Relaxed structures from a DFT study of these cases:
- Hf(NO3)4 adsorbed on a full inhibitor layer of acetylacetone (enol) (bound by Hacac → C5H7O2* + ½ H2; 2.5 per nm²) on bare Ru(0001)
- the reaction Hf(NO3)4 → HfN4O12* (with its ring open) at a full inhibitor layer of acetylacetone (enol) (bound by Hacac → C5H7O2* + ½ H2; 2.5 per nm²) on bare Ru(0001)
- the reaction Hf(NO3)4 → Hf(NO3)4* (between the inhibitors) at a full inhibitor layer of acetylacetone (enol) (bound by Hacac → C5H7O2* + ½ H2; 2.5 per nm²) on bare Ru(0001)
- the reaction Hf(NO3)4 → HfN4O12* (with its ring open) at a full inhibitor layer of acetylacetone (enol) (bound by Hacac → C5H7O2* + ½ H2; 2.5 per nm²), less one molecule per cell, on bare Ru(0001)

They can include metastable forms and reference structures, such as a clean host or a free molecule. Learned potentials proposed many of the starting structures, and made any amorphous part.

A slab (C20H28HfN4O20Ru100), relaxed in r2SCAN+rVV10 with the first 50 atoms held:
173
Lattice="13.485 0 0 -6.7425 11.6784 0 0 0 30" pbc="T T F"
Ru 0 1.557 6
Ru 2.697 1.557 6
Ru 5.394 1.557 6
Ru 8.091 1.557 6
Ru 10.788 1.557 6
Ru -1.349 3.893 6
Ru 1.348 3.893 6
Ru 4.045 3.893 6
Ru 6.742 3.893 6
Ru 9.439 3.893 6
Ru -2.697 6.229 6
Ru 0 6.229 6
Ru 2.697 6.229 6
Ru 5.394 6.229 6
Ru 8.091 6.229 6
Ru -4.046 8.564 6
Ru -1.349 8.564 6
Ru 1.348 8.564 6
Ru 4.045 8.564 6
Ru 6.742 8.564 6
Ru -5.394 10.9 6
Ru -2.697 10.9 6
Ru 0 10.9 6
Ru 2.697 10.9 6
Ru 5.394 10.9 6
Ru 1.348 0.779 8.126
Ru 4.045 0.779 8.126
Ru 6.742 0.779 8.126
Ru 9.439 0.779 8.126
Ru 12.136 0.779 8.126
Ru 0 3.114 8.126
Ru 2.697 3.114 8.126
Ru 5.394 3.114 8.126
Ru 8.091 3.114 8.126
Ru 10.788 3.114 8.126
Ru -1.349 5.45 8.126
Ru 1.348 5.45 8.126
Ru 4.045 5.45 8.126
Ru 6.742 5.45 8.126
Ru 9.439 5.45 8.126
Ru -2.697 7.786 8.126
Ru 0 7.786 8.126
Ru 2.697 7.786 8.126
Ru 5.394 7.786 8.126
Ru 8.091 7.786 8.126
Ru -4.046 10.121 8.126
Ru -1.349 10.121 8.126
Ru 1.348 10.121 8.126
Ru 4.045 10.121 8.126
Ru 6.742 10.121 8.126
Ru 2.682 1.554 10.24
Ru 5.398 1.561 10.236
Ru 1.357 3.893 10.243
Ru 4.033 3.9 10.25
Ru 2.709 6.22 10.243
Ru 5.398 6.229 10.241
Ru 1.351 8.572 10.243
Ru -2.7 10.887 10.243
Ru 0.013 10.911 10.235
Ru 2.717 10.904 10.225
Ru -0.001 1.552 10.251
Ru 8.102 1.553 10.26
Ru 10.786 1.55 10.255
Ru -1.344 3.892 10.255
Ru 6.751 3.897 10.258
Ru 9.442 3.897 10.259
Ru -2.707 6.227 10.251
Ru 0.01 6.216 10.257
Ru 8.093 6.24 10.265
Ru -4.052 8.555 10.256
Ru -1.349 8.565 10.25
Ru 4.044 8.559 10.268
Ru 6.744 8.566 10.281
Ru -5.401 10.903 10.265
Ru 5.383 10.902 10.255
Ru 5.406 3.121 12.249
Ru 1.31 0.792 12.332
Ru 4.036 0.789 12.269
Ru 6.7 0.785 12.28
Ru 12.137 0.771 12.284
Ru 2.737 3.046 12.327
Ru -0.01 3.104 12.274
Ru 8.093 3.114 12.32
Ru 10.844 3.102 12.283
Ru -1.329 5.433 12.273
Ru 6.748 5.43 12.284
Ru -2.653 7.78 12.295
Ru -0.004 7.778 12.252
Ru 2.669 7.809 12.294
Ru 5.372 7.781 12.324
Ru -4.023 10.121 12.293
Ru -1.342 10.132 12.259
Ru 1.305 10.107 12.302
Ru 4.061 10.133 12.288
Ru 6.687 10.142 12.316
Ru 4.09 5.397 12.437
Ru 9.48 5.428 12.353
Ru 1.31 5.453 12.352
Ru 8.075 7.809 12.403
Ru 9.483 0.807 12.464
H 3.993 0.838 14.136
C 3.591 1.929 14.165
O 6.719 0.673 14.384
C 4.818 5.906 14.439
C 2.32 6.276 14.431
O 2.537 7.591 14.381
O -2.754 7.741 14.407
C 0.718 10.083 14.408
H 6.673 10.615 14.378
C 0.986 11.485 14.43
O 1.418 1.027 14.456
C 9.348 1.732 14.467
O 8.256 2.641 14.499
H 6.888 5.175 14.484
C 3.485 5.417 14.522
C 9.778 5.561 14.521
C 1.001 5.755 14.523
C -3.849 6.982 14.463
O 5.034 7.309 14.515
C 8.235 9.056 14.464
O -4.09 9.824 14.464
C 9.07 0.336 14.564
H 7.45 2.027 14.573
H 11.004 3.146 14.611
C 8.353 7.647 14.567
H 4.095 7.687 14.599
H -3.338 9.124 14.554
H -0.322 9.828 14.639
H 4.356 2.485 14.711
H -2.715 5.255 14.847
H 0.236 6.474 14.81
C 2.34 1.836 14.889
H 3.324 4.433 14.933
H 1.448 9.412 14.852
H 0.895 4.773 14.976
H 8.976 4.998 14.991
H 7.524 7.113 15.007
C 7.059 9.784 15.017
H 3.089 11.361 14.975
C 10.553 2.294 15.145
C 5.946 5.145 15.066
H 11.317 1.527 15.238
H 5.688 4.092 15.178
H 6.241 9.102 15.227
H 0.238 1.328 15.522
H 7.368 10.304 15.931
C 2.125 2.561 16.096
H 10.281 2.654 16.144
H 6.174 5.554 16.058
O -0.087 1.793 16.347
H 2.93 3.148 16.514
O 3.314 9.213 16.576
C 0.932 2.526 16.77
O 4.683 10.919 16.839
O 0.497 8.122 17.001
O -1.139 9.593 17.023
O 2.573 6.423 17.326
N 3.92 10.117 17.293
N -0.071 9.221 17.395
H -0.164 3.997 17.825
O 4.313 5.169 17.811
C 0.657 3.297 18.005
N 3.681 6.175 17.955
O 0.67 9.868 18.246
H 1.533 3.855 18.326
Hf 2.24 8.352 18.295
O 3.596 10.044 18.542
O 4.018 7.14 18.749
H 0.334 2.624 18.802
O 1.061 7.11 19.654
O 2.23 8.735 20.436
N 1.418 7.766 20.72
O 1.046 7.505 21.817

A slab (C20H28O8Ru100), relaxed in r2SCAN+rVV10 with the first 50 atoms held:
156
Lattice="13.485 0 0 -6.7425 11.6784 0 0 0 27.5" pbc="T T F"
Ru 0 1.557 6
Ru 2.697 1.557 6
Ru 5.394 1.557 6
Ru 8.091 1.557 6
Ru 10.788 1.557 6
Ru -1.349 3.893 6
Ru 1.348 3.893 6
Ru 4.045 3.893 6
Ru 6.742 3.893 6
Ru 9.439 3.893 6
Ru -2.697 6.229 6
Ru 0 6.229 6
Ru 2.697 6.229 6
Ru 5.394 6.229 6
Ru 8.091 6.229 6
Ru -4.046 8.564 6
Ru -1.349 8.564 6
Ru 1.348 8.564 6
Ru 4.045 8.564 6
Ru 6.742 8.564 6
Ru -5.394 10.9 6
Ru -2.697 10.9 6
Ru 0 10.9 6
Ru 2.697 10.9 6
Ru 5.394 10.9 6
Ru 1.348 0.779 8.126
Ru 4.045 0.779 8.126
Ru 6.742 0.779 8.126
Ru 9.439 0.779 8.126
Ru 12.136 0.779 8.126
Ru 0 3.114 8.126
Ru 2.697 3.114 8.126
Ru 5.394 3.114 8.126
Ru 8.091 3.114 8.126
Ru 10.788 3.114 8.126
Ru -1.349 5.45 8.126
Ru 1.348 5.45 8.126
Ru 4.045 5.45 8.126
Ru 6.742 5.45 8.126
Ru 9.439 5.45 8.126
Ru -2.697 7.786 8.126
Ru 0 7.786 8.126
Ru 2.697 7.786 8.126
Ru 5.394 7.786 8.126
Ru 8.091 7.786 8.126
Ru -4.046 10.121 8.126
Ru -1.349 10.121 8.126
Ru 1.348 10.121 8.126
Ru 4.045 10.121 8.126
Ru 6.742 10.121 8.126
Ru 0 1.553 10.249
Ru 2.682 1.556 10.239
Ru 5.399 1.561 10.237
Ru 1.358 3.895 10.247
Ru 2.709 6.22 10.247
Ru 5.397 6.227 10.239
Ru -1.348 8.566 10.25
Ru 1.352 8.573 10.246
Ru -2.7 10.889 10.242
Ru 0.013 10.911 10.237
Ru 2.715 10.904 10.226
Ru 10.784 1.55 10.254
Ru 8.103 1.552 10.261
Ru -1.342 3.892 10.253
Ru 4.032 3.9 10.251
Ru 6.751 3.896 10.257
Ru 9.441 3.898 10.257
Ru -2.707 6.227 10.251
Ru 0.011 6.216 10.26
Ru 8.094 6.241 10.262
Ru -4.051 8.554 10.257
Ru 4.044 8.558 10.269
Ru 6.745 8.564 10.279
Ru -5.401 10.902 10.26
Ru 5.382 10.901 10.252
Ru 5.411 3.123 12.249
Ru 1.309 0.784 12.325
Ru 4.038 0.791 12.272
Ru 6.701 0.784 12.283
Ru 12.138 0.772 12.283
Ru 2.73 3.045 12.333
Ru -0.011 3.105 12.274
Ru 8.091 3.114 12.319
Ru 10.844 3.102 12.279
Ru -1.328 5.429 12.273
Ru 6.75 5.43 12.278
Ru -2.649 7.778 12.297
Ru -0.006 7.78 12.253
Ru 2.675 7.813 12.299
Ru 5.377 7.777 12.321
Ru -4.024 10.12 12.29
Ru -1.345 10.132 12.259
Ru 1.303 10.105 12.314
Ru 4.063 10.134 12.287
Ru 6.684 10.14 12.307
Ru 9.48 5.426 12.353
Ru 1.31 5.46 12.365
Ru 8.073 7.816 12.413
Ru 9.488 0.807 12.474
Ru 4.097 5.391 12.451
H 3.999 0.846 14.134
C 3.571 1.928 14.173
O 6.727 0.667 14.391
O 1.427 0.96 14.45
C 4.834 5.885 14.439
O 2.579 7.609 14.404
O -2.755 7.734 14.415
C 0.728 10.077 14.435
H 6.67 10.594 14.408
C 0.996 11.479 14.439
C 9.354 1.731 14.465
O 8.258 2.638 14.505
C 3.49 5.419 14.534
C 9.788 5.549 14.521
C 1.012 5.795 14.541
C 2.34 6.297 14.453
C -3.847 6.968 14.465
O 5.061 7.289 14.511
C 8.222 9.033 14.451
H -3.351 9.11 14.54
O -4.102 9.81 14.459
C 9.079 0.333 14.569
H 7.455 2.02 14.571
H 10.99 3.163 14.631
H 6.896 5.156 14.563
C 8.352 7.625 14.571
H 4.117 7.665 14.583
H 4.32 2.5 14.723
H -0.309 9.825 14.678
H -2.702 5.248 14.84
H 0.25 6.524 14.811
C 2.319 1.805 14.881
H 3.314 4.43 14.93
H 1.458 9.413 14.888
H 0.885 4.812 14.987
H 8.99 4.978 14.988
H 7.527 7.086 15.012
C 7.055 9.758 15.034
H 3.093 11.363 14.998
C 5.937 5.118 15.106
H 11.33 1.546 15.235
C 10.552 2.299 15.154
H 5.677 4.063 15.187
H 6.239 9.072 15.238
H 0.278 1.146 15.518
H 7.382 10.252 15.956
C 2.055 2.516 16.092
H 6.117 5.521 16.111
H 10.272 2.641 16.158
O -0.077 1.554 16.368
H 2.818 3.162 16.503
C 0.881 2.377 16.778
H -0.32 3.753 17.846
C 0.551 3.115 18.022
H 1.383 3.733 18.351
H 0.279 2.414 18.814

A slab (C20H28O8Ru100), relaxed in r2SCAN+rVV10 with the first 50 atoms held:
156
Lattice="13.485 0 0 -6.7425 11.6784 0 0 0 27.5" pbc="T T F"
Ru 0 1.557 6
Ru 2.697 1.557 6
Ru 5.394 1.557 6
Ru 8.091 1.557 6
Ru 10.788 1.557 6
Ru -1.349 3.893 6
Ru 1.348 3.893 6
Ru 4.045 3.893 6
Ru 6.742 3.893 6
Ru 9.439 3.893 6
Ru -2.697 6.229 6
Ru 0 6.229 6
Ru 2.697 6.229 6
Ru 5.394 6.229 6
Ru 8.091 6.229 6
Ru -4.046 8.564 6
Ru -1.349 8.564 6
Ru 1.348 8.564 6
Ru 4.045 8.564 6
Ru 6.742 8.564 6
Ru -5.394 10.9 6
Ru -2.697 10.9 6
Ru 0 10.9 6
Ru 2.697 10.9 6
Ru 5.394 10.9 6
Ru 1.348 0.779 8.126
Ru 4.045 0.779 8.126
Ru 6.742 0.779 8.126
Ru 9.439 0.779 8.126
Ru 12.136 0.779 8.126
Ru 0 3.114 8.126
Ru 2.697 3.114 8.126
Ru 5.394 3.114 8.126
Ru 8.091 3.114 8.126
Ru 10.788 3.114 8.126
Ru -1.349 5.45 8.126
Ru 1.348 5.45 8.126
Ru 4.045 5.45 8.126
Ru 6.742 5.45 8.126
Ru 9.439 5.45 8.126
Ru -2.697 7.786 8.126
Ru 0 7.786 8.126
Ru 2.697 7.786 8.126
Ru 5.394 7.786 8.126
Ru 8.091 7.786 8.126
Ru -4.046 10.121 8.126
Ru -1.349 10.121 8.126
Ru 1.348 10.121 8.126
Ru 4.045 10.121 8.126
Ru 6.742 10.121 8.126
Ru 0.002 1.552 10.249
Ru 2.684 1.554 10.238
Ru 5.396 1.562 10.238
Ru 1.351 3.89 10.244
Ru 2.703 6.229 10.241
Ru 5.404 6.229 10.236
Ru 8.09 6.237 10.249
Ru -2.701 10.885 10.25
Ru 0.01 10.908 10.238
Ru 2.708 10.904 10.223
Ru 10.784 1.547 10.257
Ru 8.099 1.553 10.263
Ru -1.341 3.893 10.258
Ru 4.037 3.901 10.261
Ru 6.75 3.902 10.265
Ru 9.437 3.895 10.261
Ru -2.706 6.224 10.251
Ru -0.001 6.219 10.259
Ru -4.05 8.552 10.259
Ru -1.343 8.559 10.254
Ru 1.358 8.566 10.257
Ru 4.043 8.56 10.252
Ru 6.743 8.559 10.259
Ru -5.397 10.898 10.256
Ru 5.377 10.904 10.25
Ru 1.315 0.772 12.328
Ru 4.038 0.788 12.277
Ru 6.696 0.784 12.283
Ru 12.143 0.77 12.281
Ru 2.728 3.033 12.326
Ru -0.013 3.113 12.282
Ru 8.084 3.121 12.331
Ru 10.844 3.1 12.281
Ru 5.41 3.159 12.269
Ru -1.313 5.426 12.287
Ru 1.37 5.435 12.336
Ru 6.704 5.442 12.296
Ru 9.47 5.419 12.345
Ru -2.645 7.764 12.306
Ru 0.005 7.757 12.27
Ru 2.706 7.815 12.323
Ru 5.385 7.765 12.277
Ru -4.03 10.106 12.298
Ru -1.346 10.121 12.265
Ru 1.3 10.099 12.319
Ru 4.065 10.119 12.28
Ru 6.674 10.121 12.29
Ru 4.026 5.451 12.362
Ru 8.041 7.814 12.441
Ru 9.485 0.807 12.469
H 4.033 0.915 14.152
C 3.556 1.972 14.176
H 1.651 5.428 14.221
C 2.806 5.361 14.203
O 6.724 0.656 14.385
O -2.796 7.681 14.418
C 8.169 8.945 14.436
C 0.699 10.061 14.431
H 6.679 10.553 14.412
C 0.984 11.46 14.438
O 1.463 0.901 14.452
C 9.358 1.699 14.47
O 8.275 2.617 14.51
C 9.758 5.486 14.517
C -3.878 6.902 14.47
O 2.794 7.713 14.452
O -4.161 9.743 14.468
C 9.072 0.303 14.568
H 7.462 2.017 14.58
H 11.015 3.109 14.623
C 8.313 7.537 14.584
H -3.404 9.053 14.555
H 4.278 2.595 14.712
H 3.072 4.464 14.748
H -0.345 9.824 14.663
H -2.736 5.172 14.833
C 3.312 6.567 14.8
C 2.303 1.8 14.877
H 8.94 4.916 14.948
H 1.405 9.391 14.909
H 7.491 6.966 15.002
C 6.994 9.666 15.004
H 3.084 11.327 14.994
H 6.137 9.006 15.099
H 11.336 1.492 15.237
C 10.566 2.254 15.152
H 0.318 1.003 15.529
H 3.483 8.699 15.519
C 4.276 6.538 15.86
H 7.265 10.084 15.982
C 1.984 2.522 16.066
H 4.722 5.59 16.127
H 10.293 2.608 16.154
O 4.062 8.846 16.324
O -0.063 1.395 16.375
H 2.69 3.241 16.454
C 4.586 7.648 16.592
C 0.823 2.306 16.757
H 6.328 8.347 17.586
H -0.512 3.559 17.814
C 5.507 7.646 17.757
H 5.914 6.654 17.938
C 0.436 3.043 17.985
H 1.193 3.771 18.268
H 4.977 7.99 18.648
H 0.275 2.343 18.808

A slab (C20H28HfN4O20Ru100), relaxed in r2SCAN+rVV10 with the first 50 atoms held:
173
Lattice="13.485 0 0 -6.7425 11.6784 0 0 0 30" pbc="T T F"
Ru 0 1.557 6
Ru 2.697 1.557 6
Ru 5.394 1.557 6
Ru 8.091 1.557 6
Ru 10.788 1.557 6
Ru -1.349 3.893 6
Ru 1.348 3.893 6
Ru 4.045 3.893 6
Ru 6.742 3.893 6
Ru 9.439 3.893 6
Ru -2.697 6.229 6
Ru 0 6.229 6
Ru 2.697 6.229 6
Ru 5.394 6.229 6
Ru 8.091 6.229 6
Ru -4.046 8.564 6
Ru -1.349 8.564 6
Ru 1.348 8.564 6
Ru 4.045 8.564 6
Ru 6.742 8.564 6
Ru -5.394 10.9 6
Ru -2.697 10.9 6
Ru 0 10.9 6
Ru 2.697 10.9 6
Ru 5.394 10.9 6
Ru 1.348 0.779 8.126
Ru 4.045 0.779 8.126
Ru 6.742 0.779 8.126
Ru 9.439 0.779 8.126
Ru 12.136 0.779 8.126
Ru 0 3.114 8.126
Ru 2.697 3.114 8.126
Ru 5.394 3.114 8.126
Ru 8.091 3.114 8.126
Ru 10.788 3.114 8.126
Ru -1.349 5.45 8.126
Ru 1.348 5.45 8.126
Ru 4.045 5.45 8.126
Ru 6.742 5.45 8.126
Ru 9.439 5.45 8.126
Ru -2.697 7.786 8.126
Ru 0 7.786 8.126
Ru 2.697 7.786 8.126
Ru 5.394 7.786 8.126
Ru 8.091 7.786 8.126
Ru -4.046 10.121 8.126
Ru -1.349 10.121 8.126
Ru 1.348 10.121 8.126
Ru 4.045 10.121 8.126
Ru 6.742 10.121 8.126
Ru 2.691 1.549 10.243
Ru -1.357 3.896 10.248
Ru 1.352 3.898 10.236
Ru 4.04 3.895 10.244
Ru -2.701 6.224 10.25
Ru 5.394 6.227 10.243
Ru 8.101 6.212 10.23
Ru -4.042 8.576 10.235
Ru 6.733 8.586 10.245
Ru 2.707 10.916 10.239
Ru 5.397 10.903 10.22
Ru -0.002 1.545 10.253
Ru 5.405 1.551 10.251
Ru 8.088 1.552 10.252
Ru 10.793 1.566 10.259
Ru 6.74 3.892 10.251
Ru 9.452 3.892 10.254
Ru 0.005 6.222 10.255
Ru 2.706 6.222 10.273
Ru -1.34 8.562 10.253
Ru 1.366 8.555 10.272
Ru 4.033 8.565 10.263
Ru -5.411 10.902 10.258
Ru -2.678 10.889 10.265
Ru -0.005 10.9 10.251
Ru 12.172 0.744 12.275
Ru 1.316 0.815 12.333
Ru 4.057 0.789 12.276
Ru 6.732 0.764 12.315
Ru 9.506 0.783 12.346
Ru 0.003 3.09 12.255
Ru 2.753 3.063 12.308
Ru 5.397 3.13 12.269
Ru 8.07 3.13 12.301
Ru 10.836 3.12 12.342
Ru 1.324 5.437 12.323
Ru 4.072 5.447 12.325
Ru 6.734 5.443 12.266
Ru 9.388 5.464 12.312
Ru -2.738 7.805 12.3
Ru -0.013 7.818 12.305
Ru 5.39 7.805 12.267
Ru 8.055 7.766 12.264
Ru -4.069 10.149 12.285
Ru 1.393 10.133 12.29
Ru 4.109 10.118 12.275
Ru -1.324 5.45 12.38
Ru 2.73 7.759 12.367
Ru -1.325 10.048 12.352
Ru 6.759 10.085 12.409
O -0.858 8.594 13.984
C 3.657 2.044 14.14
H 3.988 0.942 14.186
H 11.006 3.741 14.208
N -0.617 5.644 14.206
C 8.167 0.024 14.421
O 7.011 0.694 14.421
O 1.426 1.278 14.416
C 9.418 2.175 14.446
O 0.661 5.498 14.355
C 8.929 5.863 14.394
C 8.956 7.322 14.397
O -3.299 7.888 14.404
C 7.763 8.102 14.423
C 7.599 9.578 14.38
O -4.615 10.254 14.369
C 1.476 10.284 14.428
C 9.402 0.763 14.523
O 8.209 2.836 14.476
C 3.957 5.48 14.46
O 3.05 7.679 14.505
H 7.508 2.058 14.564
H 2.98 4.987 14.553
H 4.435 2.601 14.671
H 7.971 5.443 14.714
H 2.446 9.906 14.72
C 2.37 2.087 14.816
H 6.879 7.57 14.772
H 0.622 9.749 14.812
H 10.27 0.258 14.931
C 10.583 2.956 14.915
H 4.711 4.883 14.975
H 9.756 5.441 14.956
C 3.816 6.801 15.049
H -3.982 9.876 15.007
H 11.397 2.309 15.219
O -1.238 6.026 15.265
H 6.566 11.208 15.335
H 0.267 1.683 15.4
H 5.738 9.648 15.447
O -2.199 10.376 15.365
C 6.713 10.138 15.471
H 10.281 3.589 15.756
Hf -1.634 8.125 15.783
C 2.136 2.929 15.935
H 2.816 8.736 15.997
O -0.1 2.239 16.153
O 0.61 7.863 16.172
H 2.941 3.543 16.307
C 4.507 7.094 16.263
N -1.555 10.819 16.382
C 0.91 3.003 16.547
H 7.175 9.963 16.453
H 5.223 6.368 16.623
O 5.165 0.287 16.731
O 3.322 9.073 16.77
O -3.15 6.718 16.889
O -3.42 8.834 17.02
O -0.882 9.906 16.974
C 4.26 8.186 17.053
H -0.224 4.588 17.348
N -3.871 7.665 17.329
N 0.463 7.42 17.363
C 0.584 3.919 17.66
O -0.762 7.339 17.725
H 1.442 4.515 17.956
O 8.598 7.506 17.951
O 1.384 7.094 18.064
C 4.983 8.468 18.314
H 5.291 9.516 18.333
H 5.854 7.83 18.432
H 0.214 3.35 18.516
H 4.301 8.321 19.156

A slab (C15H21HfN4O18Ru100), relaxed in r2SCAN+rVV10 with the first 50 atoms held:
159
Lattice="13.485 0 0 -6.7425 11.6784 0 0 0 25" pbc="T T F"
Ru 0 1.557 6
Ru 2.697 1.557 6
Ru 5.394 1.557 6
Ru 8.091 1.557 6
Ru 10.788 1.557 6
Ru -1.349 3.893 6
Ru 1.348 3.893 6
Ru 4.045 3.893 6
Ru 6.742 3.893 6
Ru 9.439 3.893 6
Ru -2.697 6.229 6
Ru 0 6.229 6
Ru 2.697 6.229 6
Ru 5.394 6.229 6
Ru 8.091 6.229 6
Ru -4.046 8.564 6
Ru -1.349 8.564 6
Ru 1.348 8.564 6
Ru 4.045 8.564 6
Ru 6.742 8.564 6
Ru -5.394 10.9 6
Ru -2.697 10.9 6
Ru 0 10.9 6
Ru 2.697 10.9 6
Ru 5.394 10.9 6
Ru 1.348 0.779 8.126
Ru 4.045 0.779 8.126
Ru 6.742 0.779 8.126
Ru 9.439 0.779 8.126
Ru 12.136 0.779 8.126
Ru 0 3.114 8.126
Ru 2.697 3.114 8.126
Ru 5.394 3.114 8.126
Ru 8.091 3.114 8.126
Ru 10.788 3.114 8.126
Ru -1.349 5.45 8.126
Ru 1.348 5.45 8.126
Ru 4.045 5.45 8.126
Ru 6.742 5.45 8.126
Ru 9.439 5.45 8.126
Ru -2.697 7.786 8.126
Ru 0 7.786 8.126
Ru 2.697 7.786 8.126
Ru 5.394 7.786 8.126
Ru 8.091 7.786 8.126
Ru -4.046 10.121 8.126
Ru -1.349 10.121 8.126
Ru 1.348 10.121 8.126
Ru 4.045 10.121 8.126
Ru 6.742 10.121 8.126
Ru 2.692 1.548 10.241
Ru -0.001 1.566 10.239
Ru -1.339 3.893 10.242
Ru 4.049 3.905 10.242
Ru -2.702 6.216 10.25
Ru 2.703 6.218 10.241
Ru 5.403 6.225 10.232
Ru -4.048 8.545 10.241
Ru 1.341 8.583 10.242
Ru 4.05 8.563 10.249
Ru -5.399 10.888 10.249
Ru 2.702 10.909 10.235
Ru 5.399 1.558 10.265
Ru 8.095 1.556 10.257
Ru 10.803 1.56 10.254
Ru 1.335 3.893 10.261
Ru 6.738 3.879 10.28
Ru 9.442 3.892 10.266
Ru 0.006 6.211 10.261
Ru 8.091 6.226 10.258
Ru -1.344 8.562 10.259
Ru 6.743 8.564 10.269
Ru -2.7 10.893 10.256
Ru 0.007 10.908 10.252
Ru 5.393 10.906 10.253
Ru 4.047 0.749 12.289
Ru 12.149 0.743 12.265
Ru 1.342 0.776 12.281
Ru 6.745 0.773 12.308
Ru 2.764 3.101 12.252
Ru 5.319 3.098 12.32
Ru 8.092 3.12 12.311
Ru 10.84 3.111 12.303
Ru -1.326 5.435 12.273
Ru 6.74 5.42 12.283
Ru 9.468 5.431 12.347
Ru 1.313 5.501 12.34
Ru -2.662 7.755 12.282
Ru -0.002 7.763 12.273
Ru 2.686 7.836 12.267
Ru 5.38 7.775 12.306
Ru -4.054 10.102 12.262
Ru -1.368 10.123 12.292
Ru 1.351 10.118 12.315
Ru 4.072 10.136 12.263
Ru 6.705 10.134 12.324
Ru 9.512 0.788 12.396
Ru 4.085 5.444 12.394
Ru 8.057 7.771 12.359
Ru 0.061 3.07 12.479
O 3.795 2.716 14.026
O 1.212 1.236 14.347
N 0.672 2.54 14.262
H 11.186 3.41 14.316
H 6.565 10.645 14.252
O 6.967 0.673 14.41
C 9.48 1.972 14.42
C 4.774 5.923 14.425
C 0.943 6.151 14.429
C 2.327 6.498 14.406
C -3.969 6.997 14.443
O -2.875 7.765 14.396
O 2.675 7.777 14.36
C 8.127 9.061 14.419
O -4.189 9.784 14.393
O -1.526 10.104 14.391
C 1.321 11.594 14.448
C 9.345 0.57 14.548
O 8.318 2.75 14.488
H 6.81 5.148 14.522
C 3.407 5.545 14.48
C 9.69 5.587 14.518
O 5.086 7.309 14.471
C 8.229 7.651 14.532
H -3.432 9.022 14.49
C 1.3 10.174 14.495
O 4.156 0.331 14.589
H 7.568 2.047 14.587
H 0.287 7.006 14.637
H 4.154 7.735 14.553
H 3.172 4.554 14.812
H 0.659 5.237 14.939
H -2.803 5.327 14.876
H 0.417 9.692 14.889
H 2.227 9.747 14.851
C 6.959 9.824 14.925
H 10.171 0.005 14.964
C 10.703 2.636 14.961
H 8.892 5.011 14.974
H 7.398 7.12 14.968
H 5.549 4.043 15.063
C 5.843 5.091 15.058
H 11.473 1.895 15.169
H 6.14 9.165 15.192
N -1.959 11.014 15.156
O 1.215 3.193 15.261
Hf 2.918 1.896 15.609
H 7.297 10.409 15.786
H 10.444 3.178 15.876
H 6.03 5.431 16.084
O -1.803 10.966 16.345
O -4.435 11.653 16.565
O 3.454 3.705 16.805
O 4.706 1.966 16.917
N 4.496 3.17 17.334
N 1.746 0.498 17.607
O 1.844 1.77 17.642
O 5.205 3.731 18.112
O -5.562 11.519 18.431
